Relaxed structures: P42/mnm MoO2(100) on I-42d MgGeP2(100)

9 cells of MoO2(100) on 2 of MgGeP2(100), with [01-1] along [010]; the film is strained by +2.9% and −1.2% in the plane and −1.8% along its normal. The learned potential PET-MAD placed the film on the substrate, for up to three pairs of terminations. DFT then relaxed up to 6 Å on each side of the interface, with the rest of the substrate held and the rest of the film rigid, and the same atoms of each slab alone.

The interface (28 Ge, 28 Mg, 45 Mo, 90 O and 56 P atoms), relaxed in r2SCAN+rVV10:
247
Lattice="5.7457 0 0 0 21.1756 0 0 0 46.08" pbc="T T F"
P 3.9 5.692 6.792
P 3.9 16.28 6.792
P 2.239 4.255 6.973
P 2.239 14.843 6.973
Ge 3.332 2.536 8.23
Ge 3.332 13.123 8.23
Ge 0.035 5.057 8.285
Ge 0.035 15.645 8.285
Mg 3.176 7.465 8.421
Mg 3.176 18.053 8.421
Mg 5.265 0.74 8.642
Mg 5.265 11.328 8.642
P 1.728 1.377 9.585
P 1.16 6.672 9.592
P 1.728 11.964 9.585
P 1.16 17.259 9.592
P 4.499 3.845 9.783
P 4.306 9.283 9.802
P 4.499 14.432 9.783
P 4.306 19.871 9.802
Ge 2.838 -0.002 11.105
Mg 2.848 5.29 11.092
Ge 0.003 7.956 11.128
Ge 2.838 10.586 11.105
Mg 2.848 15.877 11.092
Ge 0.003 18.544 11.128
Mg 0.169 2.516 11.256
Mg 0.169 13.104 11.256
P 1.436 9.264 12.394
P 1.436 19.852 12.394
P 4.136 1.323 12.567
P 4.483 6.617 12.567
P 4.136 11.911 12.567
P 4.483 17.205 12.567
P 1.436 3.97 12.741
P 1.436 14.558 12.741
Mg 0 0 14.004
Ge 2.873 2.647 14.004
Ge 0 5.294 14.004
Mg 2.873 7.941 14.004
Mg 0 10.588 14.004
Ge 2.873 13.235 14.004
Ge 0 15.882 14.004
Mg 2.873 18.529 14.004
P 4.309 3.97 15.267
P 4.309 14.558 15.267
P 1.61 1.323 15.44
P 1.263 6.617 15.44
P 1.61 11.911 15.44
P 1.263 17.205 15.44
P 4.309 9.264 15.614
P 4.309 19.852 15.614
Ge 2.873 0 16.877
Mg 0 2.647 16.877
Mg 2.873 5.294 16.877
Ge 0 7.941 16.877
Ge 2.873 10.588 16.877
Mg 0 13.235 16.877
Mg 2.873 15.882 16.877
Ge 0 18.529 16.877
P 1.436 9.264 18.14
P 1.436 19.852 18.14
P 4.136 1.323 18.313
P 4.483 6.617 18.313
P 4.136 11.911 18.313
P 4.483 17.205 18.313
P 1.436 3.97 18.486
P 1.436 14.558 18.486
Mg 0 0 19.75
Ge 2.873 2.647 19.75
Ge 0 5.294 19.75
Mg 2.873 7.941 19.75
Mg 0 10.588 19.75
Ge 2.873 13.235 19.75
Ge 0 15.882 19.75
Mg 2.873 18.529 19.75
P 4.309 3.97 21.013
P 4.309 14.558 21.013
P 1.61 1.323 21.186
P 1.263 6.617 21.186
P 1.61 11.911 21.186
P 1.263 17.205 21.186
P 4.314 9.289 21.388
P 4.322 19.866 21.373
Ge 2.873 0.014 22.633
Mg 5.653 2.534 22.614
Mg 2.899 5.339 22.559
Ge 0.02 7.945 22.637
Mg 5.682 13.126 22.65
Mg 2.925 15.968 22.562
Ge 0.073 18.613 22.646
Ge 2.801 10.532 22.667
P 1.447 3.94 24.005
P 4.384 6.717 24.019
P 1.482 9.141 24.018
P 4.477 17.327 24.012
P 1.467 19.958 23.998
P 1.426 14.629 24.074
P 4.003 1.318 24.16
P 4.064 11.787 24.182
Ge 5.692 5.226 25.165
Ge 2.982 13.498 25.314
Ge 0.067 16.031 25.363
Ge 2.787 2.814 25.519
Mg 0.075 0.375 25.593
Mg 5.421 10.113 25.557
Mg 3.171 18.751 25.62
Mg 3.065 7.79 25.939
P 4.661 3.654 26.527
P 4.706 14.378 26.596
P 1.305 17.412 26.729
P 1.04 6.274 26.855
O 4.557 8.899 26.931
O 2.135 13.084 26.944
O 1.253 1.113 27.02
O 0.762 10.753 27.045
O 5.096 20.497 27.08
O 1.677 4.802 27.35
O 3.633 6.422 27.261
O 4.048 18.072 27.264
O 2.176 16.212 27.453
Mo 2.214 2.602 28.279
Mo 3.417 4.758 28.329
Mo 4.953 7.316 28.318
Mo 5.507 19.016 28.3
Mo 1.522 11.938 28.434
Mo 2.854 14.358 28.385
Mo 0.735 0.033 28.493
Mo 0.154 9.516 28.47
Mo 3.875 16.616 28.534
O 2.472 0.822 29.263
O 1.873 10.232 29.333
O 3.199 12.604 29.262
O 3.722 3.175 29.43
O 5.005 5.514 29.363
O 5.599 17.24 29.395
O 1.329 19.604 29.41
O 0.865 3.164 29.504
O 0.641 7.969 29.519
O 0.245 12.589 29.514
O 4.322 14.975 29.521
O 5.253 0.826 29.647
O 3.507 7.893 29.609
O 4.639 10.257 29.623
O 4.159 19.604 29.639
O 1.501 14.901 29.681
O 2.097 5.588 29.791
O 2.719 17.291 29.795
Mo 0.512 4.769 30.727
Mo 3.711 0.05 30.752
Mo 5.126 2.61 30.761
Mo 2.002 7.298 30.798
Mo 3.127 9.455 30.783
Mo 4.453 11.988 30.781
Mo 5.688 14.26 30.814
Mo 1.134 16.546 30.791
Mo 2.609 19.079 30.808
O 3.523 1.803 31.799
O 0.341 6.494 31.799
O 2.872 11.251 31.798
O 0.945 18.28 31.821
O 4.722 4.188 31.879
O 1.564 8.914 31.895
O 4.089 13.586 31.88
O 5.354 15.914 31.885
O 2.174 20.677 31.876
O 0.632 1.841 32.061
O 1.874 4.148 32.075
O 3.196 6.557 32.106
O 4.439 8.877 32.081
O 5.72 11.257 32.052
O 1.243 13.574 32.089
O 2.483 15.937 32.093
O 3.818 18.308 32.102
O 5.053 20.64 32.075
Mo 0.908 0.151 33.168
Mo 2.184 2.504 33.168
Mo 3.461 4.857 33.168
Mo 4.738 7.21 33.168
Mo 0.269 9.563 33.168
Mo 1.546 11.916 33.168
Mo 2.823 14.269 33.168
Mo 4.1 16.621 33.168
Mo 5.377 18.974 33.168
O 2.479 0.826 34.291
O 3.756 3.179 34.291
O 5.033 5.532 34.291
O 0.564 7.885 34.291
O 1.841 10.238 34.291
O 3.118 12.591 34.291
O 4.394 14.944 34.291
O 5.671 17.296 34.291
O 1.202 19.649 34.291
O 5.355 0.82 34.508
O 0.886 3.172 34.508
O 2.163 5.525 34.508
O 3.44 7.878 34.508
O 4.717 10.231 34.508
O 0.248 12.584 34.508
O 1.524 14.937 34.508
O 2.801 17.29 34.508
O 4.078 19.642 34.508
Mo 3.764 0.155 35.539
Mo 5.041 2.507 35.539
Mo 0.572 4.86 35.539
Mo 1.849 7.213 35.539
Mo 3.126 9.566 35.539
Mo 4.402 11.919 35.539
Mo 5.679 14.272 35.539
Mo 1.21 16.625 35.539
Mo 2.487 18.977 35.539
O 3.496 1.818 36.748
O 4.773 4.171 36.748
O 0.304 6.524 36.748
O 1.581 8.877 36.748
O 2.858 11.229 36.748
O 4.135 13.582 36.748
O 5.411 15.935 36.748
O 0.943 18.288 36.748
O 2.219 20.641 36.748
O 0.558 1.855 37.015
O 1.835 4.207 37.015
O 3.112 6.56 37.015
O 4.389 8.913 37.015
O 5.666 11.266 37.015
O 1.197 13.619 37.015
O 2.474 15.972 37.015
O 3.75 18.325 37.015
O 5.027 20.677 37.015
Mo 0.936 0.135 37.91
Mo 2.213 2.488 37.91
Mo 3.49 4.841 37.91
Mo 4.767 7.194 37.91
Mo 0.298 9.546 37.91
Mo 1.575 11.899 37.91
Mo 2.851 14.252 37.91
Mo 4.128 16.605 37.91
Mo 5.405 18.958 37.91
O 1.667 1.258 39.267
O 2.944 3.611 39.267
O 4.221 5.964 39.267
O 5.498 8.316 39.267
O 1.029 10.669 39.267
O 2.305 13.022 39.267
O 3.582 15.375 39.267
O 4.859 17.728 39.267
O 0.39 20.081 39.267

The strained slab of P42/mnm MoO2(100) alone (45 Mo and 90 O atoms), relaxed in r2SCAN+rVV10:
135
Lattice="5.7457 0 0 0 21.1756 0 0 0 25.6" pbc="T T F"
O 0.745 10.888 6.732
O 3.307 15.564 6.719
O 1.354 1.499 6.756
O 2.609 3.818 6.76
O 3.91 6.209 6.761
O 5.142 8.536 6.764
O 1.894 13.293 6.787
O 4.497 18.001 6.768
O 0.064 20.28 6.756
Mo 0.948 0.172 8.09
Mo 2.144 2.566 8.139
Mo 3.502 4.877 8.09
Mo 4.698 7.276 8.14
Mo 0.316 9.588 8.089
Mo 1.512 11.956 8.114
Mo 2.837 14.329 8.107
Mo 4.118 16.643 8.082
Mo 5.334 19.043 8.14
O 2.652 0.814 8.887
O 3.896 3.102 8.879
O 5.213 5.521 8.877
O 0.703 7.815 8.884
O 2.032 10.214 8.88
O 3.244 12.55 8.883
O 4.573 14.896 8.898
O 0.073 17.279 8.887
O 1.347 19.574 8.883
O 5.449 0.815 9.272
O 0.861 3.238 9.332
O 2.267 5.53 9.275
O 3.423 7.944 9.334
O 4.819 10.251 9.268
O 0.264 12.622 9.296
O 1.579 14.975 9.276
O 2.87 17.284 9.264
O 4.056 19.702 9.321
Mo 4.406 11.877 10.449
Mo 3.874 0.281 10.454
Mo 5.03 2.417 10.451
Mo 0.69 4.997 10.452
Mo 1.842 7.131 10.453
Mo 3.247 9.706 10.453
Mo 0.002 14.329 10.462
Mo 1.275 16.694 10.453
Mo 2.48 18.901 10.455
O 4.799 4.207 11.415
O 1.603 8.917 11.417
O 4.121 13.636 11.449
O 2.232 20.678 11.425
O 3.441 1.895 11.507
O 0.247 6.604 11.505
O 2.804 11.314 11.497
O 5.386 16.008 11.47
O 0.889 18.356 11.497
O 0.591 1.857 11.746
O 1.893 4.246 11.748
O 3.145 6.565 11.749
O 4.444 8.956 11.746
O 5.702 11.278 11.748
O 1.234 13.652 11.741
O 2.519 15.993 11.749
O 3.778 18.334 11.74
O 5.084 20.712 11.747
Mo 0.918 0.191 12.831
Mo 2.195 2.544 12.831
Mo 3.472 4.896 12.831
Mo 4.749 7.249 12.831
Mo 0.28 9.602 12.831
Mo 1.557 11.955 12.831
Mo 2.833 14.308 12.831
Mo 4.11 16.661 12.831
Mo 5.387 19.014 12.831
O 2.49 0.866 13.954
O 3.767 3.219 13.954
O 5.043 5.572 13.954
O 0.574 7.924 13.954
O 1.851 10.277 13.954
O 3.128 12.63 13.954
O 4.405 14.983 13.954
O 5.682 17.336 13.954
O 1.213 19.689 13.954
O 5.366 0.859 14.171
O 0.897 3.212 14.171
O 2.173 5.565 14.171
O 3.45 7.917 14.171
O 4.727 10.27 14.171
O 0.258 12.623 14.171
O 1.535 14.976 14.171
O 2.812 17.329 14.171
O 4.089 19.682 14.171
Mo 3.775 0.194 15.202
Mo 5.051 2.547 15.202
Mo 0.583 4.9 15.202
Mo 1.859 7.253 15.202
Mo 3.136 9.605 15.202
Mo 4.413 11.958 15.202
Mo 5.69 14.311 15.202
Mo 1.221 16.664 15.202
Mo 2.498 19.017 15.202
O 3.507 1.857 16.411
O 4.784 4.21 16.411
O 0.315 6.563 16.411
O 1.591 8.916 16.411
O 2.868 11.269 16.411
O 4.145 13.621 16.411
O 5.422 15.974 16.411
O 0.953 18.327 16.411
O 2.23 20.68 16.411
O 0.569 1.894 16.679
O 1.846 4.247 16.679
O 3.123 6.6 16.679
O 4.399 8.952 16.679
O 5.676 11.305 16.679
O 1.207 13.658 16.679
O 2.484 16.011 16.679
O 3.761 18.364 16.679
O 5.038 20.717 16.679
Mo 0.947 0.174 17.573
Mo 2.224 2.527 17.573
Mo 3.5 4.88 17.573
Mo 4.777 7.233 17.573
Mo 0.308 9.586 17.573
Mo 1.585 11.939 17.573
Mo 2.862 14.291 17.573
Mo 4.139 16.644 17.573
Mo 5.416 18.997 17.573
O 1.678 1.297 18.93
O 2.954 3.65 18.93
O 4.231 6.003 18.93
O 5.508 8.356 18.93
O 1.039 10.709 18.93
O 2.316 13.061 18.93
O 3.593 15.414 18.93
O 4.87 17.767 18.93
O 0.401 20.12 18.93
